Relaxed structures: Ge0.9375Sn0.0625/Si0.4375Ge0.5625 on Si0.25Ge0.75(001)

Each layer is strained to the substrate's lattice, and an alloy is one quasirandom cell.

A superlattice of the two layers (Ge73Si21Sn2), relaxed in r2SCAN:
96
Lattice="7.9139 0 0 0 7.9139 0 0 0 33.9169" pbc="T T T"
Ge 3.974 3.946 0.714
Ge 7.896 3.966 0.713
Ge 7.913 7.904 0.742
Ge 3.958 0.011 0.756
Ge 1.981 3.963 2.115
Ge 5.933 3.963 2.175
Ge 1.978 7.907 2.181
Ge 5.936 7.907 2.186
Ge 1.983 2.009 3.561
Ge 5.93 1.981 3.602
Ge 1.979 5.903 3.582
Ge 5.931 5.931 3.624
Ge 0.019 2 4.99
Ge 3.936 1.999 5.026
Ge 0.018 5.911 5.033
Ge 3.935 5.911 5.04
Ge 0.079 0.024 6.386
Ge 3.868 0.002 6.421
Ge 0 3.928 6.478
Ge 3.955 3.951 6.512
Ge 1.955 0.025 7.915
Sn 5.946 0.018 7.936
Ge 1.959 3.938 7.93
Ge 5.953 3.927 7.941
Ge 1.896 5.94 9.313
Ge 1.975 1.982 9.406
Ge 6.028 5.838 9.409
Ge 5.928 2.063 9.501
Ge 0.019 1.999 10.882
Ge 3.93 2.006 10.901
Ge 0.03 5.915 10.873
Sn 3.936 5.918 10.884
Ge 0.003 0.003 12.296
Ge 0.033 3.955 12.34
Ge 3.956 0.09 12.385
Ge 3.927 3.876 12.441
Ge 1.96 0.022 13.774
Ge 5.956 0.023 13.768
Ge 1.952 3.936 13.845
Ge 5.963 3.938 13.782
Ge 5.966 1.975 15.231
Ge 5.943 5.943 15.183
Ge 1.971 5.958 15.212
Ge 1.95 1.956 15.26
Ge 3.966 1.971 16.642
Ge 3.965 5.944 16.618
Ge 7.905 5.974 16.646
Ge 7.906 1.941 16.7
Ge 3.959 3.967 18.055
Ge 7.913 3.97 18.054
Ge 3.988 7.905 18.071
Si 7.886 7.902 18.081
Si 5.963 7.89 19.448
Ge 1.972 3.983 19.483
Ge 5.943 3.984 19.483
Ge 1.953 7.888 19.452
Si 5.966 5.976 20.829
Ge 5.945 1.938 20.854
Ge 1.973 1.969 20.884
Si 1.952 5.946 20.857
Si 3.967 1.966 22.228
Ge 3.966 5.951 22.181
Si 7.908 5.971 22.193
Si 7.907 1.946 22.251
Ge 3.958 0.019 23.622
Ge 3.989 3.941 23.592
Ge 7.883 3.973 23.558
Si 0 7.9 23.587
Ge 1.965 3.979 24.982
Si 5.951 3.978 24.978
Si 1.944 7.892 24.954
Si 5.97 7.892 24.952
Ge 5.977 1.969 26.326
Si 5.946 5.944 26.294
Si 1.968 5.974 26.323
Ge 1.939 1.938 26.357
Ge 3.967 1.964 27.731
Ge 3.965 5.953 27.666
Ge 7.906 5.969 27.698
Si 7.905 1.943 27.758
Si 7.883 0.011 29.116
Ge 0.001 3.941 29.089
Ge 3.957 3.977 29.108
Ge 3.99 7.895 29.148
Ge 1.97 3.981 30.529
Ge 5.945 3.982 30.525
Ge 1.942 7.889 30.504
Si 5.973 7.89 30.508
Ge 5.942 1.944 31.906
Ge 1.974 1.97 31.934
Si 1.943 5.943 31.907
Si 5.975 5.968 31.88
Ge 3.967 5.951 33.225
Si 3.966 1.964 33.283
Si 7.906 1.971 33.295
Si 7.907 5.943 33.251
